Relaxed surfaces of Ra4AsCuS3 (P-3m1)

Miller indices refer to the conventional cell with roughly a = 4.6 Å, c = 32.8 Å. A slab's termination, or an adsorbate's site, needn't be the most stable one. Unless it was free, the lattice is the bulk crystal's, which may come from another functional.

A (10-16) slab (8 As, 8 Cu, 32 Ra and 24 S atoms), relaxed in r2SCAN with the first 36 atoms held:
72
Lattice="4.5726 0 0 0 40.5086 0 0 0 27.0754" pbc="T T F"
As 0 39.305 11.167
Ra 2.286 1.468 11.472
S 0 3.824 11.549
Ra 2.286 6.181 11.626
Cu 2.286 33.196 11.632
S 0 8.538 11.703
Ra 2.286 10.895 11.78
S 0 13.252 11.857
Ra 2.286 15.609 11.934
Ra 0 35.863 11.934
S 0 17.966 12.011
Ra 2.286 20.323 12.088
S 0 22.679 12.165
Ra 2.286 25.037 12.242
Cu 2.286 38.53 12.236
S 0 27.394 12.32
Ra 2.286 29.75 12.396
As 0 32.421 12.701
As 2.286 36.983 14.375
Ra 0 39.654 14.679
S 2.286 1.502 14.756
Ra 0 3.859 14.833
Cu 0 30.874 14.84
S 2.286 6.216 14.91
Ra 0 8.572 14.987
S 2.286 10.929 15.064
Ra 0 13.286 15.141
Ra 2.286 33.541 15.141
S 2.286 15.643 15.218
Ra 0 18 15.296
S 2.286 20.357 15.372
Ra 0 22.714 15.45
Cu 0 36.208 15.443
S 2.286 25.071 15.527
Ra 0 27.428 15.604
As 2.286 30.099 15.908
As 2.286 1.212 8.146
Ra 0 3.885 8.231
S 2.286 6.263 8.386
Ra 0 8.61 8.446
S 2.286 10.985 8.54
Ra 0 13.328 8.601
S 2.286 15.695 8.691
Cu 0 0.58 8.845
Ra 0 18.029 8.756
S 2.286 20.391 8.84
Ra 2.286 38.485 8.823
Ra 0 22.704 8.91
Cu 0 35.099 8.891
S 2.286 25.068 8.985
Ra 0 27.339 9.062
S 2.286 29.708 9.134
Ra 0 31.903 9.196
As 2.286 34.701 9.498
As 0 34.703 17.578
Ra 2.286 37.501 17.88
S 0 39.696 17.942
Ra 2.286 1.556 18.013
S 0 3.828 18.091
Ra 2.286 6.191 18.165
S 0 8.504 18.235
Cu 2.286 28.315 18.23
Cu 2.286 34.305 18.185
Ra 2.286 10.867 18.32
Ra 0 30.919 18.253
S 0 13.201 18.385
Ra 2.286 15.567 18.474
S 0 17.91 18.536
Ra 2.286 20.285 18.63
S 0 22.633 18.69
Ra 2.286 25.01 18.845
As 0 27.683 18.929

A (10-15) slab (8 As, 8 Cu, 32 Ra and 24 S atoms), relaxed in r2SCAN with the first 29 atoms held:
72
Lattice="4.5726 0 0 2.2863 38.3204 0 0 0 28.5866" pbc="T T F"
S 4.573 14.972 11.712
Ra 2.286 12.617 11.832
S 4.573 10.262 11.953
Ra 2.286 7.907 12.073
S 4.573 5.552 12.194
Ra 2.286 3.197 12.314
S 4.573 0.842 12.435
Ra 4.573 36.807 12.555
As 2.286 29.41 12.716
S 2.286 34.452 12.675
Ra 4.573 32.097 12.796
Cu 4.573 23.361 13.691
Ra 2.286 26.044 13.768
Cu 4.573 28.727 13.846
Ra 4.573 19.991 14.741
As 2.286 22.678 14.821
S 2.286 17.636 14.861
Ra 4.573 15.281 14.982
S 2.286 12.926 15.102
Ra 4.573 10.571 15.223
S 2.286 8.216 15.343
Ra 4.573 5.861 15.464
S 2.286 3.506 15.584
Ra 4.573 1.15 15.705
S 4.573 37.116 15.825
Ra 2.286 34.761 15.945
As 4.573 27.364 16.107
S 4.573 32.405 16.066
Ra 2.286 30.051 16.186
Ra 4.573 23.957 7.895
S 2.286 21.612 8.087
Ra 4.573 19.338 8.155
S 2.286 17.014 8.336
Ra 4.573 14.705 8.446
As 2.286 26.29 8.524
S 2.286 12.374 8.603
Ra 4.573 10.036 8.699
S 2.286 7.697 8.842
Ra 4.573 5.339 8.94
S 2.286 2.996 9.083
Ra 4.573 0.62 9.181
S 4.573 36.592 9.326
Ra 2.286 34.204 9.398
As 4.573 31.527 9.61
Ra 4.573 28.175 10.141
Cu 2.286 30.891 10.447
Cu 2.286 25.181 10.532
Ra 2.286 21.927 11.282
S 4.573 19.623 11.425
Ra 2.286 17.301 11.56
As 4.573 24.586 11.59
Ra 4.573 24.042 16.938
Cu 2.286 21.377 16.973
Cu 2.286 26.739 17.183
As 4.573 20.805 17.997
S 4.573 15.477 18.213
Ra 2.286 17.738 18.231
Ra 2.286 13.081 18.354
S 4.573 10.76 18.466
Ra 2.286 8.39 18.592
S 4.573 6.054 18.708
Ra 2.286 3.703 18.831
S 4.573 1.361 18.95
Ra 4.573 37.355 19.068
S 2.286 35.006 19.2
Ra 4.573 32.727 19.301
As 2.286 25.371 19.396
S 2.286 30.359 19.457
Ra 4.573 28.174 19.556
Cu 4.573 24.961 20.002
Cu 4.573 19.758 20.14
Ra 2.286 21.995 20.366
